Relaxed structures: C2/m Lu2Si2O7(110) on Fd-3m Si(111)

3 cells of Lu2Si2O7(110) on 6 of Si(111), with [1-1-2] along [10-1]; the film is strained by +1.4% and −1.8% in the plane and +0.4% along its normal. The learned potential PET-MAD placed the film on the substrate, for up to three pairs of terminations. DFT then relaxed up to 6 Å on each side of the interface, with the rest of the substrate held and the rest of the film rigid, and the same atoms of each slab alone.

The strained slab of C2/m Lu2Si2O7(110) alone (24 Lu, 84 O and 24 Si atoms), relaxed in r2SCAN+rVV10:
132
Lattice="-7.6806 0 0 1.9202 -9.9774 0 0 0 33.6" pbc="T T F"
O -3.124 -8.062 6.795
O -6.324 -4.736 6.796
O -1.843 -1.411 6.796
O 0.712 -7.445 7.057
O -2.489 -4.119 7.057
O -5.689 -0.793 7.057
Lu 0.009 -9.393 7.424
Lu -3.191 -6.067 7.424
Lu -6.391 -2.741 7.424
Si -3.296 -9.38 7.718
Si -6.496 -6.054 7.718
Si -2.016 -2.728 7.718
O -1.81 -9.508 8.462
O -5.01 -6.182 8.462
O -0.53 -2.856 8.462
O -4.327 -9.052 8.97
O 0.153 -5.726 8.969
O -3.046 -2.4 8.97
O 0.751 -9.624 9.354
O -2.45 -6.299 9.354
O -5.65 -2.973 9.354
Si -5.468 -9.43 10.065
Si -0.987 -6.104 10.065
Si -4.187 -2.778 10.065
Lu -1.216 -9.596 10.549
Lu -4.417 -6.27 10.549
Lu 0.064 -2.945 10.549
O -0.631 -7.48 10.848
O -3.832 -4.154 10.849
O -7.032 -0.828 10.848
O -5.433 -8.144 11.068
O -0.953 -4.818 11.068
O -4.153 -1.492 11.068
O -2.705 -9.063 12.098
O -5.906 -5.737 12.098
O -1.425 -2.411 12.098
O 0.199 -9.753 12.152
O -3.001 -6.427 12.152
O -6.201 -3.101 12.152
Lu 0.741 -7.628 12.543
Lu -2.459 -4.302 12.543
Lu -5.659 -0.976 12.543
Si -2.619 -7.727 13.022
Si -5.819 -4.402 13.022
Si -1.339 -1.076 13.022
O -1.169 -7.619 13.748
O -4.37 -4.293 13.748
O 0.111 -0.968 13.748
O -3.76 -7.838 14.173
O 0.72 -4.513 14.173
O -2.48 -1.187 14.173
O 1.326 -8.045 14.593
O -1.874 -4.719 14.593
O -5.075 -1.393 14.593
Si -4.904 -7.94 15.321
Si -0.424 -4.615 15.321
Si -3.624 -1.289 15.321
Lu -0.585 -8.038 15.798
Lu -3.785 -4.712 15.798
Lu -6.986 -1.387 15.798
O -1.619 -9.929 16.242
O -4.527 -9.24 16.193
O -4.82 -6.604 16.242
O -0.047 -5.914 16.193
O -0.339 -3.278 16.242
O -3.247 -2.589 16.193
O 0.84 -8.184 17.412
O -2.065 -7.494 17.357
O -2.36 -4.858 17.412
O -5.265 -4.168 17.357
O -5.561 -1.532 17.412
O -0.785 -0.842 17.357
Lu -3.099 -9.384 17.803
Lu -6.299 -6.058 17.803
Lu -1.818 -2.733 17.803
Si 1.222 -9.484 18.281
Si -1.979 -6.158 18.281
Si -5.179 -2.832 18.281
O -5.009 -9.376 19.008
O -0.529 -6.05 19.008
O -3.729 -2.724 19.008
O 0.081 -9.595 19.432
O -3.119 -6.269 19.432
O -6.32 -2.943 19.432
O -2.514 -9.802 19.852
O -5.714 -6.476 19.852
O -1.234 -3.15 19.852
Si -1.064 -9.697 20.58
Si -4.264 -6.371 20.58
Si 0.217 -3.045 20.58
Lu -4.425 -9.795 21.058
Lu 0.055 -6.469 21.058
Lu -3.145 -3.143 21.058
O -0.979 -8.36 21.502
O -3.887 -7.671 21.453
O -4.179 -5.034 21.502
O 0.593 -4.345 21.453
O 0.301 -1.708 21.502
O -2.607 -1.019 21.453
O 1.737 -9.262 22.559
O -1.463 -5.937 22.559
O -4.664 -2.611 22.559
O -3.062 -9.948 22.784
O -6.262 -6.622 22.784
O -1.782 -3.296 22.784
Lu -2.462 -7.822 23.093
Lu -5.662 -4.496 23.093
Lu -1.181 -1.17 23.093
Si -5.903 -7.989 23.575
Si -1.423 -4.663 23.575
Si -4.623 -1.337 23.575
O -4.441 -7.779 24.274
O 0.039 -4.453 24.274
O -3.161 -1.127 24.274
O 0.657 -8.366 24.688
O -2.544 -5.04 24.688
O -5.744 -1.714 24.688
O -1.857 -7.922 25.185
O -5.057 -4.597 25.185
O -0.577 -1.271 25.185
Si -0.376 -8.037 25.947
Si -3.577 -4.711 25.947
Si -6.777 -1.386 25.947
Lu -3.694 -8.021 26.216
Lu 0.786 -4.695 26.216
Lu -2.414 -1.369 26.216
O -4.393 -9.968 26.602
O 0.088 -6.642 26.602
O -3.112 -3.317 26.602
O -0.552 -9.354 26.868
O -3.753 -6.028 26.868
O -6.953 -2.702 26.868
